Relaxed surfaces of Rh2PbSi (Pmmn)

Miller indices refer to the conventional cell with roughly a = 3.7 Å, b = 5.7 Å, c = 6.6 Å. A slab's termination, or an adsorbate's site, needn't be the most stable one. Unless it was free, the lattice is the bulk crystal's, which may come from another functional.

A (001) slab (4 Pb, 8 Rh and 4 Si atoms), relaxed in RPBE:
16
Lattice="3.7219 0 0 0 5.8203 0 0 0 26.8434" pbc="T T F"
Pb 0.93 1.455 7.348
Rh 2.791 2.922 8.995
Rh 2.791 5.808 8.995
Si 0.93 4.365 9.29
Si 2.791 1.455 10.835
Rh 0.93 0.016 11.295
Rh 0.93 2.895 11.295
Pb 2.791 4.365 12.967
Pb 0.93 1.455 13.876
Rh 2.791 2.926 15.549
Rh 2.791 5.805 15.549
Si 0.93 4.365 16.009
Si 2.791 1.455 17.553
Rh 0.93 0.012 17.849
Rh 0.93 2.898 17.849
Pb 2.791 4.365 19.495

A (001) slab with CO2H added as an adsorbate (1 C, 1 H, 2 O, 8 Pb, 16 Rh and 8 Si atoms), relaxed in RPBE with the first 24 atoms held:
36
Lattice="3.7219 5.8203 0 -3.7219 5.8203 0 0 0 26.8434" pbc="T T F"
Pb 0.93 1.455 6.098
Pb 0.93 7.275 6.098
Rh -0.93 2.922 7.745
Rh -0.93 5.808 7.745
Rh 2.791 5.808 7.745
Rh -0.93 8.742 7.745
Si -2.791 4.365 8.04
Si 0.93 4.365 8.04
Si -0.93 1.455 9.585
Si -0.93 7.275 9.585
Rh 0.93 2.895 10.045
Rh -2.791 5.836 10.045
Rh 0.93 5.836 10.045
Rh 0.93 8.715 10.045
Pb -0.93 4.365 11.717
Pb 2.791 4.365 11.717
Pb 0.93 1.455 12.626
Pb 0.93 7.275 12.626
Rh -0.93 2.926 14.299
Rh -0.93 5.805 14.299
Rh 2.791 5.805 14.299
Rh -0.93 8.746 14.299
Si -2.791 4.365 14.759
Si 0.93 4.365 14.759
Si -1.006 1.579 16.239
Si -0.918 7.087 16.286
Rh 1.077 2.844 16.541
Rh 1.052 5.775 16.637
Rh 0.741 8.744 16.633
Rh -3.016 5.904 16.879
Pb -0.921 4.237 17.975
Pb -1.049 9.939 18.521
C -2.809 6.408 18.89
O -0.058 1.399 19.468
O -1.911 6.023 19.663
H 0.199 1.464 20.415

A (001) slab with CO2H added as an adsorbate (1 C, 1 H, 2 O, 8 Pb, 16 Rh and 8 Si atoms), relaxed in RPBE with the first 24 atoms held:
36
Lattice="3.7219 5.8203 0 -3.7219 5.8203 0 0 0 26.8434" pbc="T T F"
Pb 0.93 1.455 6.098
Pb 0.93 7.275 6.098
Rh -0.93 2.922 7.745
Rh -0.93 5.808 7.745
Rh 2.791 5.808 7.745
Rh -0.93 8.742 7.745
Si -2.791 4.365 8.04
Si 0.93 4.365 8.04
Si -0.93 1.455 9.585
Si -0.93 7.275 9.585
Rh 0.93 2.895 10.045
Rh -2.791 5.836 10.045
Rh 0.93 5.836 10.045
Rh 0.93 8.715 10.045
Pb -0.93 4.365 11.717
Pb 2.791 4.365 11.717
Pb 0.93 1.455 12.626
Pb 0.93 7.275 12.626
Rh -0.93 2.926 14.299
Rh -0.93 5.805 14.299
Rh 2.791 5.805 14.299
Rh -0.93 8.746 14.299
Si -2.791 4.365 14.759
Si 0.93 4.365 14.759
Si -0.869 7.279 16.222
Si 2.73 7.279 16.222
Rh -2.791 5.862 16.544
Rh 0.93 5.798 16.636
Rh 0.93 8.753 16.635
Rh 0.93 2.795 16.776
Pb -0.962 4.45 18.271
Pb 2.823 4.45 18.271
C 0.93 2.018 18.684
O -2.791 6.603 18.917
O 0.93 2.791 19.85
H 0.93 2.151 20.597

A (001) slab (8 Pb, 16 Rh and 8 Si atoms), relaxed in RPBE with the first 24 atoms held:
32
Lattice="3.7219 5.8203 0 -3.7219 5.8203 0 0 0 26.8434" pbc="T T F"
Pb 0.93 1.455 6.098
Pb 0.93 7.275 6.098
Rh -0.93 2.922 7.745
Rh -0.93 5.808 7.745
Rh 2.791 5.808 7.745
Rh -0.93 8.742 7.745
Si -2.791 4.365 8.04
Si 0.93 4.365 8.04
Si -0.93 1.455 9.585
Si -0.93 7.275 9.585
Rh 0.93 2.895 10.045
Rh -2.791 5.836 10.045
Rh 0.93 5.836 10.045
Rh 0.93 8.715 10.045
Pb -0.93 4.365 11.717
Pb 2.791 4.365 11.717
Pb 0.93 1.455 12.626
Pb 0.93 7.275 12.626
Rh -0.93 2.926 14.299
Rh -0.93 5.805 14.299
Rh 2.791 5.805 14.299
Rh -0.93 8.746 14.299
Si -2.791 4.365 14.759
Si 0.93 4.365 14.759
Si -0.931 1.6 16.311
Si -0.931 7.127 16.312
Rh 1.065 2.902 16.609
Rh -2.927 5.825 16.611
Rh 1.066 5.826 16.61
Rh 0.795 8.722 16.609
Pb -0.931 4.362 18.063
Pb -0.931 10.182 18.413

A (001) slab with CO2H added as an adsorbate (1 C, 1 H, 2 O, 8 Pb, 16 Rh and 8 Si atoms), relaxed in RPBE with the first 24 atoms held:
36
Lattice="3.7219 5.8203 0 -3.7219 5.8203 0 0 0 26.8434" pbc="T T F"
Pb 0.93 1.455 6.098
Pb 0.93 7.275 6.098
Rh -0.93 2.922 7.745
Rh -0.93 5.808 7.745
Rh 2.791 5.808 7.745
Rh -0.93 8.742 7.745
Si -2.791 4.365 8.04
Si 0.93 4.365 8.04
Si -0.93 1.455 9.585
Si -0.93 7.275 9.585
Rh 0.93 2.895 10.045
Rh -2.791 5.836 10.045
Rh 0.93 5.836 10.045
Rh 0.93 8.715 10.045
Pb -0.93 4.365 11.717
Pb 2.791 4.365 11.717
Pb 0.93 1.455 12.626
Pb 0.93 7.275 12.626
Rh -0.93 2.926 14.299
Rh -0.93 5.805 14.299
Rh 2.791 5.805 14.299
Rh -0.93 8.746 14.299
Si -2.791 4.365 14.759
Si 0.93 4.365 14.759
Si 2.789 7.13 16.316
Si -0.933 7.419 16.316
Rh 0.794 2.902 16.612
Rh -2.654 5.827 16.606
Rh 0.795 5.827 16.612
Rh 1.068 8.722 16.605
Pb 2.783 4.363 18.067
Pb -1.035 4.362 18.546
O 2.552 4.358 20.415
O -2.632 4.308 20.783
C -0.105 10.149 21.146
H -0.321 10.142 22.239

A (001) slab with CO2H added as an adsorbate (1 C, 1 H, 2 O, 8 Pb, 16 Rh and 8 Si atoms), relaxed in RPBE with the first 24 atoms held:
36
Lattice="3.7219 5.8203 0 -3.7219 5.8203 0 0 0 26.8434" pbc="T T F"
Pb 0.93 1.455 6.098
Pb 0.93 7.275 6.098
Rh -0.93 2.922 7.745
Rh -0.93 5.808 7.745
Rh 2.791 5.808 7.745
Rh -0.93 8.742 7.745
Si -2.791 4.365 8.04
Si 0.93 4.365 8.04
Si -0.93 1.455 9.585
Si -0.93 7.275 9.585
Rh 0.93 2.895 10.045
Rh -2.791 5.836 10.045
Rh 0.93 5.836 10.045
Rh 0.93 8.715 10.045
Pb -0.93 4.365 11.717
Pb 2.791 4.365 11.717
Pb 0.93 1.455 12.626
Pb 0.93 7.275 12.626
Rh -0.93 2.926 14.299
Rh -0.93 5.805 14.299
Rh 2.791 5.805 14.299
Rh -0.93 8.746 14.299
Si -2.791 4.365 14.759
Si 0.93 4.365 14.759
Si -0.889 1.436 16.254
Si -0.971 7.233 16.255
Rh 0.92 8.656 16.519
Rh 0.943 2.894 16.631
Rh 0.942 5.845 16.631
Rh -2.802 5.769 16.659
Pb -0.964 4.208 18.282
Pb -0.894 10.031 18.315
O 0.925 6.102 19.124
O 0.938 8.298 19.753
C 0.923 7.065 19.975
H 0.904 6.736 21.041
